Relaxed point defects in MgAl2Te4 (I-4)

Each is one defect in a periodic cell, named by the atoms that it adds and removes. Nearby atoms may have rearranged, and its site needn't be the most stable one. Unless it was free, the lattice is the bulk crystal's, which may come from another functional.

Mg in place of one Te atom (Al16Mg9Te31, charge +4), loosely relaxed in r2SCAN+rVV10:
56
Lattice="-12.3882 0 0 0 -12.3882 0 -6.1941 -6.1941 11.7557" pbc="T T T"
Al -3.169 -3.121 0.022
Te -7.648 -1.721 1.384
Te -1.711 -7.671 1.515
Te -1.723 -1.51 1.533
Te -7.923 -7.695 1.588
Te -4.51 -4.682 1.627
Te -10.673 -4.607 1.627
Te -4.483 -10.797 1.654
Al -6.131 -9.174 2.844
Al -12.489 -3.132 2.789
Al -6.122 -3.193 3.033
Mg -9.046 -12.637 3.155
Al -12.854 -8.883 3.379
Te -4.683 -13.763 4.24
Te -13.972 -4.74 4.218
Te -13.981 -10.991 4.269
Te -10.851 -7.552 4.254
Te -4.671 -7.559 4.281
Te -7.76 -4.787 4.294
Te -11.043 -13.924 4.418
Te -7.661 -10.704 4.445
Mg -3.106 -15.445 5.84
Al -12.424 -6.093 5.844
Al -6.156 -12.409 5.921
Mg -3.18 -9.262 5.915
Al -6.187 -6.155 5.899
Al -12.447 -12.268 5.992
Mg -9.246 -3.158 5.969
Mg -9.417 -9.144 6.059
Te -13.777 -7.709 7.407
Te -13.847 -13.89 7.474
Te -7.631 -13.883 7.472
Te -4.851 -10.801 7.496
Te -11.069 -4.571 7.472
Te -4.772 -4.606 7.458
Te -10.984 -10.82 7.557
Te -7.632 -7.623 7.558
Al -15.466 -6.164 8.678
Al -15.53 -12.338 8.751
Al -9.373 -6.057 8.78
Al -9.284 -12.368 8.853
Te -13.895 -16.99 10.121
Te -7.775 -16.817 10.105
Te -17.056 -14.072 10.074
Te -13.962 -10.722 10.095
Te -16.873 -7.861 10.078
Te -10.801 -7.847 10.109
Te -10.833 -14.051 10.151
Te -7.769 -10.687 10.198
Mg -6.879 -6.909 10.876
Al -15.053 -15.086 11.291
Mg -12.208 -18.505 11.704
Al -9.321 -15.481 11.746
Mg -18.513 -12.338 11.743
Mg -12.366 -12.33 11.713
Al -15.525 -9.377 11.667

Mg in place of one Te atom (Al16Mg9Te31, charge -2), relaxed in r2SCAN+rVV10:
56
Lattice="-12.3882 0 0 0 -12.3882 0 -6.1941 -6.1941 11.7557" pbc="T T T"
Al -2.988 -9.294 0.018
Al -3.124 -3.103 0.005
Mg -12.394 -6.286 0.059
Mg -12.1 -12.377 0.26
Al -9.349 -9.613 0.374
Te -4.57 -10.774 1.543
Te -7.8 -7.649 1.54
Te -10.772 -4.497 1.546
Te -7.899 -1.51 1.476
Te -1.763 -1.527 1.547
Te -4.549 -4.634 1.588
Te -1.463 -8.003 1.675
Mg -10.102 -11.646 2.113
Al -12.013 -9.781 2.805
Al -6.188 -9.165 2.858
Al -6.229 -3.07 2.885
Al -12.453 -2.986 2.885
Te -4.715 -13.767 4.217
Te -7.776 -10.84 4.222
Te -10.922 -7.538 4.23
Te -10.921 -13.741 4.33
Te -4.643 -7.613 4.317
Te -13.894 -4.681 4.296
Te -7.759 -4.717 4.253
Te -14.028 -10.969 4.36
Al -6.253 -12.378 5.822
Mg -9.401 -9.154 5.807
Al -6.203 -6.152 5.839
Mg -9.314 -15.466 5.898
Mg -3.113 -15.412 5.853
Al -12.513 -12.325 5.927
Mg -15.491 -9.297 5.95
Al -12.319 -6.127 5.86
Te -10.945 -10.839 7.45
Te -13.794 -7.654 7.425
Te -7.631 -7.704 7.422
Te -4.77 -4.627 7.42
Te -13.845 -13.917 7.537
Te -7.618 -13.907 7.46
Te -4.821 -10.912 7.482
Te -10.924 -4.635 7.546
Al -9.277 -12.36 8.802
Al -15.456 -6.145 8.787
Al -15.59 -12.473 8.901
Al -9.227 -6.172 8.854
Te -17.073 -7.855 9.965
Te -13.967 -16.836 10.059
Te -14.028 -10.706 10.112
Te -10.809 -7.858 10.14
Te -10.735 -14.045 10.177
Te -7.759 -10.743 10.212
Te -7.669 -16.993 10.251
Te -16.973 -14.162 10.335
Mg -12.41 -18.485 11.611
Al -15.589 -9.207 11.627
Mg -12.381 -12.353 11.678

Mg in place of one Te atom (Al16Mg9Te31, charge -4), loosely relaxed in r2SCAN+rVV10:
56
Lattice="-12.3882 0 0 0 -12.3882 0 -6.1941 -6.1941 11.7557" pbc="T T T"
Mg -0.038 -6.291 -0.001
Mg -6.195 -6.189 0.024
Al -3.078 -3.097 0.021
Mg -11.961 -11.95 0.282
Al -9.844 -9.85 0.509
Te -1.587 -1.514 1.45
Te -4.534 -10.786 1.504
Te -7.847 -7.815 1.459
Te -1.613 -7.862 1.621
Te -4.44 -4.686 1.629
Te -10.747 -4.572 1.553
Te -7.868 -1.524 1.572
Al -11.859 -9.885 2.222
Mg -9.933 -11.8 2.456
Al -6.186 -9.19 2.805
Al -12.442 -3.054 2.877
Al -6.175 -3.126 2.896
Te -4.687 -13.781 4.235
Te -11.025 -7.566 4.178
Te -7.746 -4.772 4.25
Te -13.966 -10.98 4.252
Te -7.687 -10.864 4.285
Te -4.664 -7.634 4.308
Te -13.931 -4.666 4.327
Te -10.932 -13.885 4.427
Mg -9.44 -9.137 5.685
Mg -15.417 -9.34 5.85
Al -12.311 -6.134 5.85
Mg -15.5 -15.39 5.918
Al -12.555 -12.31 5.884
Al -6.146 -12.319 5.873
Al -6.216 -6.202 5.859
Mg -9.251 -3.158 5.96
Te -10.924 -10.843 7.375
Te -13.822 -7.656 7.411
Te -7.711 -7.714 7.418
Te -4.785 -4.667 7.435
Te -7.574 -13.883 7.45
Te -4.768 -10.797 7.492
Te -13.856 -13.851 7.565
Te -10.978 -4.611 7.575
Al -9.278 -12.354 8.765
Al -15.462 -6.178 8.822
Al -9.305 -6.171 8.869
Al -15.557 -12.337 8.951
Te -14.096 -16.844 10.137
Te -10.799 -14.001 10.112
Te -7.767 -10.714 10.149
Te -17.099 -7.783 10.13
Te -7.742 -16.963 10.197
Te -13.932 -10.617 10.197
Te -10.849 -7.873 10.198
Te -16.922 -14.045 10.295
Mg -12.474 -18.452 11.634
Al -9.225 -15.411 11.72
Al -15.568 -9.199 11.697

Mg in place of one Te atom (Al16Mg9Te31, charge +1, atomic moments summing to 0.4 μB), relaxed in r2SCAN+rVV10:
56
Lattice="-12.3882 0 0 0 -12.3882 0 -6.1941 -6.1941 11.7557" pbc="T T T"
Mg -12.373 -6.273 0.027
Mg -6.26 -6.181 0.01
Al -9.314 -9.586 0.1
Al -3.078 -9.269 0.057
Te -7.89 -1.467 1.494
Te -4.541 -10.821 1.602
Te -7.926 -7.818 1.562
Te -10.723 -4.588 1.582
Te -4.599 -4.533 1.57
Te -1.702 -1.51 1.584
Te -1.478 -7.962 1.658
Mg -9.857 -11.504 2.375
Al -12.174 -9.61 2.937
Al -6.177 -9.215 2.885
Al -12.41 -3.064 2.875
Al -6.24 -3.018 2.953
Te -10.903 -13.715 4.237
Te -10.867 -7.657 4.245
Te -4.643 -7.585 4.244
Te -13.919 -4.718 4.234
Te -7.749 -4.741 4.229
Te -4.713 -13.748 4.278
Te -13.97 -10.998 4.328
Te -7.742 -10.817 4.34
Mg -9.285 -15.447 5.826
Mg -3.093 -15.438 5.849
Al -12.399 -6.199 5.807
Al -6.183 -6.154 5.824
Al -6.239 -12.402 5.914
Al -12.459 -12.349 5.937
Mg -3.137 -9.292 5.881
Mg -9.354 -9.171 5.98
Te -13.81 -7.723 7.422
Te -10.963 -4.647 7.398
Te -4.763 -4.631 7.423
Te -13.801 -13.947 7.516
Te -7.659 -13.919 7.485
Te -10.975 -10.855 7.501
Te -4.785 -10.893 7.51
Te -7.566 -7.672 7.478
Al -15.437 -6.144 8.736
Al -9.267 -6.139 8.768
Al -15.524 -12.47 8.874
Al -9.308 -12.375 8.855
Te -13.9 -16.875 10.056
Te -7.772 -16.821 10.125
Te -14.003 -10.708 10.132
Te -10.783 -7.842 10.087
Te -10.808 -14.034 10.233
Te -7.754 -10.742 10.21
Te -16.986 -7.752 10.166
Te -16.992 -14.179 10.257
Mg -6.317 -6.198 11.643
Mg -12.331 -6.135 11.633
Al -15.524 -9.28 11.714
Al -9.303 -9.265 11.724

Mg in place of one Te atom (Al16Mg9Te31, charge +3, atomic moments summing to 0.3 μB), relaxed in r2SCAN+rVV10:
56
Lattice="-12.3882 0 0 0 -12.3882 0 -6.1941 -6.1941 11.7557" pbc="T T T"
Al -3.094 -9.253 0.004
Al -3.162 -3.133 0.021
Te -7.66 -1.7 1.38
Te -1.719 -7.654 1.493
Te -1.712 -1.522 1.529
Te -4.483 -10.789 1.633
Te -7.92 -7.699 1.595
Te -4.51 -4.67 1.644
Te -10.677 -4.611 1.6
Al -6.128 -9.185 2.848
Al -12.475 -3.139 2.796
Al -6.121 -3.165 3.031
Mg -9.092 -12.604 3.13
Al -13.198 -8.528 3.804
Te -13.943 -11.028 4.204
Te -10.789 -7.565 4.217
Te -13.939 -4.761 4.222
Te -4.666 -13.76 4.25
Te -4.664 -7.589 4.295
Te -7.744 -4.778 4.286
Te -11.034 -13.941 4.429
Te -7.657 -10.721 4.449
Al -12.367 -6.173 5.804
Mg -3.08 -3.075 5.831
Al -6.148 -12.413 5.931
Mg -3.092 -9.321 5.858
Al -6.181 -6.168 5.891
Al -12.491 -12.261 5.96
Mg -9.431 -9.133 6.038
Mg -9.242 -3.173 5.973
Te -13.764 -7.722 7.426
Te -4.761 -4.614 7.446
Te -13.85 -13.897 7.481
Te -7.63 -13.889 7.478
Te -10.989 -10.834 7.527
Te -4.835 -10.784 7.478
Te -11.073 -4.587 7.461
Te -7.633 -7.624 7.555
Al -15.545 -12.345 8.742
Al -15.456 -6.18 8.666
Al -9.303 -12.372 8.845
Al -9.369 -6.048 8.773
Te -13.895 -17.004 10.109
Te -7.774 -16.829 10.114
Te -17.051 -14.076 10.078
Te -13.96 -10.74 10.098
Te -16.874 -7.859 10.077
Te -10.789 -7.851 10.106
Te -10.837 -14.054 10.151
Te -7.775 -10.692 10.18
Mg -6.904 -6.937 10.851
Al -15.013 -15.061 11.262
Mg -12.202 -18.5 11.688
Mg -18.544 -12.369 11.75
Mg -12.353 -12.334 11.732
Al -15.521 -9.378 11.658

Mg in place of one Te atom (Al16Mg9Te31, charge -1, atomic moments summing to 0.3 μB), relaxed in r2SCAN+rVV10:
56
Lattice="-12.3882 0 0 0 -12.3882 0 -6.1941 -6.1941 11.7557" pbc="T T T"
Al -3.056 -9.279 0.026
Mg -12.36 -6.359 0.058
Al -9.238 -9.753 0.183
Mg -12.215 -12.035 0.276
Te -7.86 -7.779 1.513
Te -7.892 -1.48 1.481
Te -1.679 -1.502 1.508
Te -4.562 -10.819 1.558
Te -10.745 -4.571 1.56
Te -4.575 -4.534 1.569
Te -1.489 -8.024 1.678
Mg -10.011 -11.41 2.282
Al -12.444 -3.035 2.847
Al -12.18 -9.828 2.905
Al -6.182 -9.203 2.864
Al -6.247 -3.021 2.918
Te -10.929 -13.711 4.229
Te -10.974 -7.647 4.23
Te -7.748 -4.746 4.211
Te -4.725 -13.751 4.265
Te -7.743 -10.833 4.304
Te -4.637 -7.605 4.268
Te -13.919 -4.689 4.255
Te -14.099 -11.026 4.385
Mg -9.29 -15.435 5.794
Al -12.368 -6.157 5.823
Al -6.188 -6.16 5.819
Mg -3.107 -15.423 5.855
Al -6.237 -12.368 5.904
Al -12.499 -12.344 5.915
Mg -9.394 -9.156 5.869
Mg -3.156 -9.292 5.951
Te -13.81 -7.695 7.424
Te -7.594 -7.699 7.432
Te -10.904 -4.629 7.422
Te -4.766 -4.642 7.418
Te -13.809 -13.944 7.526
Te -7.644 -13.926 7.462
Te -10.956 -10.864 7.458
Te -4.804 -10.905 7.565
Al -9.301 -12.389 8.829
Al -15.447 -6.161 8.778
Al -9.229 -6.148 8.789
Al -15.538 -12.495 8.91
Te -13.849 -16.867 9.968
Te -14.026 -10.69 10.13
Te -10.77 -7.858 10.08
Te -7.732 -16.892 10.182
Te -10.806 -14.027 10.212
Te -7.751 -10.797 10.232
Te -17.066 -7.68 10.196
Te -16.931 -14.224 10.306
Mg -12.363 -6.141 11.597
Al -9.275 -9.264 11.723
Al -15.576 -9.232 11.677
Mg -12.427 -12.342 11.752

Mg in place of one Te atom (Al16Mg9Te31, charge -3, atomic moments summing to 0.3 μB), loosely relaxed in r2SCAN+rVV10:
56
Lattice="-12.3882 0 0 0 -12.3882 0 -6.1941 -6.1941 11.7557" pbc="T T T"
Al -3.084 -3.094 0.019
Mg -12.03 -12.004 0.366
Al -9.759 -9.713 0.518
Te -4.542 -10.787 1.538
Te -7.853 -7.752 1.522
Te -1.629 -1.533 1.507
Te -1.679 -7.782 1.607
Te -4.497 -4.661 1.604
Te -10.736 -4.591 1.566
Te -7.843 -1.549 1.556
Al -11.947 -9.791 2.099
Mg -9.893 -11.816 2.388
Al -6.202 -9.193 2.823
Al -12.418 -3.059 2.881
Al -6.178 -3.115 2.924
Te -10.967 -7.682 4.14
Te -13.917 -10.943 4.235
Te -4.685 -13.788 4.257
Te -7.722 -10.869 4.288
Te -4.679 -7.643 4.312
Te -7.74 -4.754 4.269
Te -13.872 -4.695 4.33
Te -10.919 -13.834 4.39
Mg -15.414 -9.338 5.827
Mg -9.395 -9.136 5.801
Al -12.304 -6.255 5.812
Mg -9.27 -15.514 5.936
Mg -15.475 -15.423 5.906
Al -6.186 -12.354 5.878
Al -12.539 -12.288 5.881
Al -6.203 -6.189 5.868
Te -10.936 -10.842 7.419
Te -13.827 -7.693 7.426
Te -4.768 -4.66 7.44
Te -13.838 -13.865 7.535
Te -7.604 -13.894 7.469
Te -4.785 -10.794 7.455
Te -7.641 -7.711 7.466
Te -10.958 -4.689 7.497
Al -9.297 -12.358 8.797
Al -15.449 -6.167 8.83
Al -15.567 -12.364 8.879
Al -9.264 -6.167 8.869
Te -10.832 -14.032 10.099
Te -7.775 -10.701 10.149
Te -7.74 -16.941 10.231
Te -14.081 -16.829 10.158
Te -16.95 -14.037 10.246
Te -13.985 -10.652 10.166
Te -10.82 -7.848 10.189
Te -17.085 -7.746 10.181
Mg -12.451 -18.456 11.64
Al -9.262 -15.402 11.737
Mg -6.23 -12.462 11.746
Mg -12.412 -12.391 11.746
Al -15.567 -9.221 11.705

Al in place of one Te atom (Al17Mg8Te31, charge +1), relaxed in r2SCAN+rVV10:
56
Lattice="-12.3882 0 0 0 -12.3882 0 -6.1941 -6.1941 11.7557" pbc="T T T"
Al -9.149 -9.583 0.098
Al -3.043 -9.295 0.104
Mg -12.346 -6.312 0.056
Te -7.891 -7.724 1.542
Te -7.867 -1.549 1.52
Te -4.562 -10.811 1.625
Te -10.731 -4.588 1.59
Te -4.571 -4.624 1.558
Te -1.757 -1.528 1.58
Te -1.442 -7.99 1.704
Al -10.076 -10.713 2.321
Al -6.182 -9.161 2.871
Al -6.238 -3.103 2.899
Al -12.396 -3.024 2.873
Al -12.222 -9.522 3.228
Te -10.892 -13.622 4.145
Te -4.75 -13.778 4.225
Te -7.868 -10.754 4.226
Te -7.757 -4.771 4.242
Te -13.931 -4.666 4.229
Te -4.645 -7.593 4.292
Te -14.024 -11.009 4.405
Te -10.875 -7.53 4.352
Mg -9.323 -15.404 5.734
Mg -3.132 -15.421 5.847
Al -6.307 -12.43 5.82
Al -12.445 -12.39 5.935
Al -6.193 -6.152 5.852
Al -12.431 -6.08 5.866
Mg -3.164 -9.289 5.953
Mg -9.385 -9.148 6.016
Te -7.673 -13.936 7.433
Te -13.796 -7.69 7.425
Te -4.767 -4.632 7.447
Te -10.958 -4.546 7.413
Te -13.806 -13.981 7.514
Te -4.85 -10.956 7.462
Te -10.975 -10.881 7.513
Te -7.587 -7.658 7.515
Al -15.434 -6.143 8.75
Al -15.559 -12.515 8.846
Al -9.282 -12.392 8.848
Al -9.306 -6.095 8.756
Te -13.837 -16.921 10.052
Te -7.764 -16.821 10.116
Te -14.03 -10.736 10.075
Te -16.924 -7.862 10.087
Te -10.778 -7.845 10.089
Te -10.75 -14.059 10.247
Te -7.73 -10.774 10.225
Te -16.961 -14.232 10.29
Mg -6.562 -6.56 11.312
Mg -12.422 -12.36 11.679
Al -15.484 -9.318 11.727
Al -9.322 -9.316 11.722
Mg -12.342 -6.199 11.691

Al in place of one Te atom (Al17Mg8Te31, charge +3), relaxed in r2SCAN+rVV10:
56
Lattice="-12.3882 0 0 0 -12.3882 0 -6.1941 -6.1941 11.7557" pbc="T T T"
Mg -6.126 -12.343 0.042
Al -3.021 -9.318 0.098
Mg -12.35 -6.233 0.113
Al -3.189 -3.06 0.066
Te -1.237 -8.17 1.648
Te -7.967 -7.731 1.554
Te -10.681 -4.574 1.634
Te -4.731 -4.454 1.649
Te -1.707 -1.464 1.572
Te -8.05 -1.335 1.62
Te -4.504 -10.822 1.686
Al -6.207 -9.225 2.842
Al -12.439 -3.071 2.835
Al -9.918 -11.773 2.918
Al -11.949 -9.75 3.03
Al -6.353 -2.956 3.068
Te -4.721 -7.566 4.199
Te -13.958 -4.732 4.159
Te -4.72 -13.731 4.297
Te -13.836 -11.064 4.318
Te -10.769 -7.695 4.259
Te -7.805 -4.749 4.303
Te -10.917 -13.84 4.418
Te -7.783 -10.797 4.392
Mg -3.086 -9.26 5.723
Al -12.42 -6.219 5.711
Mg -3.075 -15.441 5.835
Al -6.214 -12.389 5.938
Al -6.2 -6.15 5.862
Mg -9.212 -15.506 6.014
Al -12.427 -12.346 6.06
Mg -9.369 -9.167 6.11
Te -13.798 -7.736 7.345
Te -4.825 -10.72 7.392
Te -11.105 -4.627 7.357
Te -4.769 -4.606 7.423
Te -13.864 -13.891 7.57
Te -7.616 -13.862 7.558
Te -10.97 -10.845 7.614
Te -7.615 -7.614 7.578
Al -15.47 -6.183 8.633
Al -15.54 -12.23 8.752
Al -9.436 -6.084 8.752
Al -9.285 -12.36 8.941
Te -17.05 -13.994 10.045
Te -16.899 -7.865 10.046
Te -13.893 -17.015 10.084
Te -7.84 -16.841 10.055
Te -13.975 -10.626 10.163
Te -10.857 -7.831 10.152
Te -10.765 -14.041 10.314
Te -7.779 -10.718 10.336
Mg -6.818 -6.815 10.954
Al -15.077 -15.104 11.235
Mg -12.408 -12.301 11.748
Al -15.535 -9.246 11.752

Al in place of one Te atom (Al17Mg8Te31, charge +5), loosely relaxed in r2SCAN+rVV10:
56
Lattice="-12.3882 0 0 0 -12.3882 0 -6.1941 -6.1941 11.7557" pbc="T T T"
Al -3.204 -3.097 0.067
Te -1.746 -7.64 1.521
Te -7.694 -1.668 1.474
Te -1.699 -1.463 1.497
Te -7.962 -7.718 1.59
Te -10.655 -4.625 1.618
Te -4.467 -10.81 1.669
Te -4.55 -4.66 1.665
Al -12.486 -3.128 2.694
Al -6.16 -9.202 2.786
Al -6.103 -3.188 3.129
Al -8.943 -12.772 3.312
Al -12.851 -8.864 3.346
Te -13.962 -10.981 4.245
Te -10.849 -7.537 4.233
Te -13.942 -4.672 4.204
Te -4.65 -13.74 4.268
Te -4.757 -7.619 4.299
Te -7.778 -4.789 4.31
Te -10.972 -13.89 4.397
Te -7.696 -10.811 4.44
Al -12.421 -6.076 5.813
Mg -15.467 -15.431 5.869
Mg -3.177 -9.274 5.897
Al -6.207 -6.155 5.923
Al -6.107 -12.459 6.005
Al -12.431 -12.187 6.003
Mg -9.197 -3.187 6.042
Mg -9.468 -9.135 6.052
Te -13.779 -7.697 7.362
Te -7.629 -13.882 7.54
Te -13.814 -13.838 7.467
Te -4.864 -10.754 7.525
Te -4.772 -4.601 7.453
Te -11.115 -4.531 7.462
Te -10.982 -10.785 7.6
Te -7.693 -7.608 7.57
Al -15.449 -6.153 8.656
Al -15.506 -12.286 8.762
Al -9.453 -6.03 8.798
Al -9.292 -12.347 8.897
Te -17.046 -14.04 10.043
Te -13.885 -16.959 10.086
Te -7.796 -16.853 10.108
Te -13.935 -10.665 10.126
Te -10.868 -7.85 10.142
Te -16.864 -7.793 10.104
Te -10.841 -14.039 10.176
Te -7.79 -10.649 10.238
Mg -7.009 -7.066 10.692
Al -15.086 -15.101 11.282
Mg -12.229 -18.444 11.707
Al -9.315 -15.483 11.746
Mg -18.525 -12.348 11.734
Mg -12.39 -12.331 11.742
Al -15.577 -9.368 11.65

Al in place of one Te atom (Al17Mg8Te31, charge -3), loosely relaxed in r2SCAN+rVV10:
56
Lattice="-12.3882 0 0 0 -12.3882 0 -6.1941 -6.1941 11.7557" pbc="T T T"
Mg -6.205 -6.188 0.012
Mg -0.04 -6.247 0.001
Al -3.088 -3.075 0.02
Mg -12.059 -12.009 0.27
Al -9.697 -9.656 0.388
Te -4.555 -10.789 1.529
Te -7.868 -7.782 1.496
Te -1.621 -1.517 1.497
Te -1.591 -7.876 1.615
Te -10.75 -4.58 1.56
Te -4.489 -4.644 1.609
Te -7.884 -1.531 1.585
Al -10.184 -11.42 2.115
Al -11.972 -9.71 2.462
Al -6.228 -9.229 2.852
Al -12.432 -3.057 2.899
Al -6.198 -3.093 2.903
Te -4.683 -13.786 4.247
Te -13.917 -10.927 4.244
Te -10.968 -7.579 4.192
Te -7.719 -10.932 4.261
Te -4.686 -7.641 4.298
Te -13.928 -4.705 4.309
Te -7.745 -4.748 4.262
Te -10.914 -13.859 4.368
Mg -9.401 -9.209 5.714
Al -12.351 -6.178 5.846
Mg -9.29 -15.508 5.934
Mg -3.116 -15.426 5.893
Al -12.497 -12.334 5.853
Al -6.165 -12.325 5.873
Mg -15.445 -9.329 5.853
Al -6.221 -6.194 5.856
Te -10.95 -10.844 7.405
Te -13.837 -7.677 7.437
Te -7.689 -7.729 7.416
Te -4.787 -4.668 7.438
Te -13.834 -13.881 7.516
Te -7.595 -13.888 7.46
Te -4.747 -10.845 7.502
Te -10.978 -4.655 7.531
Al -9.29 -12.357 8.775
Al -15.482 -6.173 8.837
Al -9.297 -6.195 8.846
Al -15.515 -12.386 8.919
Te -10.803 -14.014 10.133
Te -17.094 -7.79 10.145
Te -7.76 -16.956 10.19
Te -14.082 -16.832 10.152
Te -13.957 -10.653 10.188
Te -7.783 -10.708 10.16
Te -10.847 -7.859 10.19
Te -16.973 -14.054 10.261
Mg -12.482 -18.482 11.668
Al -9.252 -15.442 11.733
Al -15.557 -9.21 11.714

Al in place of one Te atom (Al17Mg8Te31, charge +2, atomic moments summing to 0.4 μB), relaxed in r2SCAN+rVV10:
56
Lattice="-12.3882 0 0 0 -12.3882 0 -6.1941 -6.1941 11.7557" pbc="T T T"
Al -9.191 -9.507 0.14
Al -3.053 -9.304 0.099
Mg -12.339 -6.254 0.051
Te -7.896 -1.49 1.531
Te -1.751 -1.491 1.505
Te -7.915 -7.748 1.617
Te -10.7 -4.57 1.593
Te -4.63 -4.603 1.57
Te -4.536 -10.81 1.66
Te -1.419 -7.983 1.676
Al -9.978 -11.097 2.502
Al -12.392 -2.982 2.789
Al -6.166 -9.18 2.906
Al -6.263 -3.066 2.934
Al -12.21 -9.485 3.162
Te -10.882 -13.565 4.123
Te -4.725 -13.771 4.226
Te -13.901 -4.638 4.158
Te -7.816 -10.768 4.319
Te -10.809 -7.573 4.317
Te -4.655 -7.584 4.314
Te -7.767 -4.751 4.27
Te -13.979 -11 4.355
Mg -9.314 -15.38 5.764
Mg -3.102 -15.431 5.82
Al -12.437 -6.109 5.779
Al -6.261 -12.462 5.867
Al -12.444 -12.354 5.95
Mg -3.145 -9.288 5.941
Al -6.181 -6.117 5.877
Mg -9.37 -9.153 6.079
Te -13.78 -7.672 7.392
Te -11.04 -4.54 7.36
Te -13.798 -13.978 7.505
Te -7.663 -13.943 7.471
Te -4.822 -10.953 7.476
Te -10.978 -10.874 7.541
Te -4.744 -4.597 7.455
Te -7.604 -7.596 7.559
Al -15.422 -6.131 8.726
Al -9.385 -6.044 8.747
Al -15.531 -12.504 8.862
Al -9.289 -12.399 8.864
Te -16.865 -7.89 10.033
Te -13.887 -16.921 10.147
Te -7.8 -16.817 10.093
Te -13.993 -10.742 10.097
Te -10.817 -7.835 10.081
Te -7.759 -10.752 10.232
Te -16.978 -14.219 10.307
Te -10.767 -14.074 10.251
Mg -6.76 -6.795 10.965
Mg -12.441 -12.399 11.704
Al -15.465 -9.304 11.719
Al -9.369 -9.314 11.734
Mg -12.309 -6.186 11.726

Al in place of one Te atom (Al17Mg8Te31, charge +4, atomic moments summing to 0.4 μB), relaxed in r2SCAN+rVV10:
56
Lattice="-12.3882 0 0 0 -12.3882 0 -6.1941 -6.1941 11.7557" pbc="T T T"
Al -3.194 -3.101 0.059
Te -7.727 -1.641 1.414
Te -1.731 -7.654 1.515
Te -1.717 -1.475 1.515
Te -4.475 -10.79 1.648
Te -7.941 -7.695 1.589
Te -10.686 -4.604 1.613
Te -4.531 -4.669 1.655
Al -6.156 -9.193 2.817
Al -12.476 -3.095 2.758
Al -6.163 -3.156 3.011
Al -12.846 -8.881 3.352
Al -8.456 -13.256 3.848
Te -4.704 -13.733 4.235
Te -10.863 -7.53 4.244
Te -13.957 -4.686 4.209
Te -13.983 -10.971 4.265
Te -4.723 -7.584 4.288
Te -7.782 -4.772 4.289
Te -11.01 -13.853 4.366
Te -7.712 -10.748 4.404
Mg -3.118 -15.414 5.826
Al -12.434 -6.072 5.831
Al -6.174 -12.383 5.935
Mg -3.186 -9.257 5.916
Al -6.212 -6.141 5.898
Mg -9.27 -15.523 5.97
Al -12.428 -12.232 5.978
Mg -9.45 -9.157 6.03
Te -13.844 -13.857 7.445
Te -13.792 -7.685 7.391
Te -4.784 -4.584 7.438
Te -7.661 -13.853 7.498
Te -4.859 -10.781 7.509
Te -7.678 -7.614 7.544
Te -11.092 -4.545 7.464
Te -11.008 -10.785 7.579
Al -15.474 -6.136 8.666
Al -15.517 -12.306 8.753
Al -9.42 -6.043 8.78
Al -9.307 -12.332 8.876
Te -13.896 -16.953 10.09
Te -7.793 -16.832 10.096
Te -17.055 -14.044 10.064
Te -13.964 -10.687 10.129
Te -16.882 -7.825 10.065
Te -10.838 -7.832 10.143
Te -10.847 -14.03 10.156
Te -7.79 -10.647 10.216
Mg -6.967 -7.001 10.766
Al -15.091 -15.105 11.311
Mg -12.246 -18.458 11.714
Al -9.321 -15.471 11.733
Mg -18.534 -12.33 11.735
Mg -12.38 -12.321 11.734
Al -15.569 -9.345 11.668

Al in place of one Te atom (Al17Mg8Te31, charge -2, atomic moments summing to 0.3 μB), loosely relaxed in r2SCAN+rVV10:
56
Lattice="-12.3882 0 0 0 -12.3882 0 -6.1941 -6.1941 11.7557" pbc="T T T"
Al -3.028 -9.28 0.026
Mg -12.392 -6.266 0.031
Al -3.113 -3.117 0.017
Mg -12.199 -12.413 0.149
Al -9.358 -9.494 0.259
Te -4.541 -10.788 1.581
Te -7.803 -7.7 1.558
Te -4.522 -4.654 1.614
Te -10.743 -4.572 1.569
Te -1.712 -1.569 1.571
Te -7.901 -1.54 1.572
Te -1.608 -7.838 1.66
Al -10.54 -11.127 1.758
Al -12.165 -9.524 2.836
Al -6.202 -9.226 2.909
Al -12.418 -3.053 2.922
Al -6.222 -3.092 2.897
Te -4.708 -13.787 4.237
Te -7.777 -10.917 4.216
Te -10.911 -13.775 4.307
Te -13.977 -10.915 4.349
Te -10.913 -7.551 4.272
Te -4.674 -7.622 4.341
Te -13.912 -4.707 4.322
Te -7.746 -4.735 4.29
Al -6.228 -12.342 5.83
Mg -9.348 -9.217 5.8
Mg -9.322 -15.451 5.886
Mg -3.123 -15.419 5.88
Al -12.468 -12.344 5.889
Al -6.213 -6.164 5.888
Al -12.358 -6.15 5.894
Mg -15.489 -9.28 5.956
Te -10.936 -10.853 7.447
Te -13.827 -13.901 7.511
Te -7.601 -13.906 7.452
Te -4.796 -10.887 7.487
Te -13.8 -7.67 7.482
Te -7.649 -7.714 7.459
Te -10.94 -4.638 7.523
Te -4.763 -4.645 7.468
Al -9.27 -12.38 8.795
Al -15.529 -12.411 8.882
Al -9.273 -6.177 8.863
Al -15.455 -6.149 8.85
Te -17.028 -7.893 10.046
Te -13.941 -16.847 10.125
Te -7.714 -16.973 10.236
Te -10.76 -14.059 10.157
Te -13.959 -10.699 10.153
Te -7.764 -10.735 10.191
Te -10.825 -7.86 10.184
Te -16.947 -14.092 10.274
Mg -12.427 -18.526 11.719
Mg -12.357 -12.385 11.719
Al -15.518 -9.249 11.703
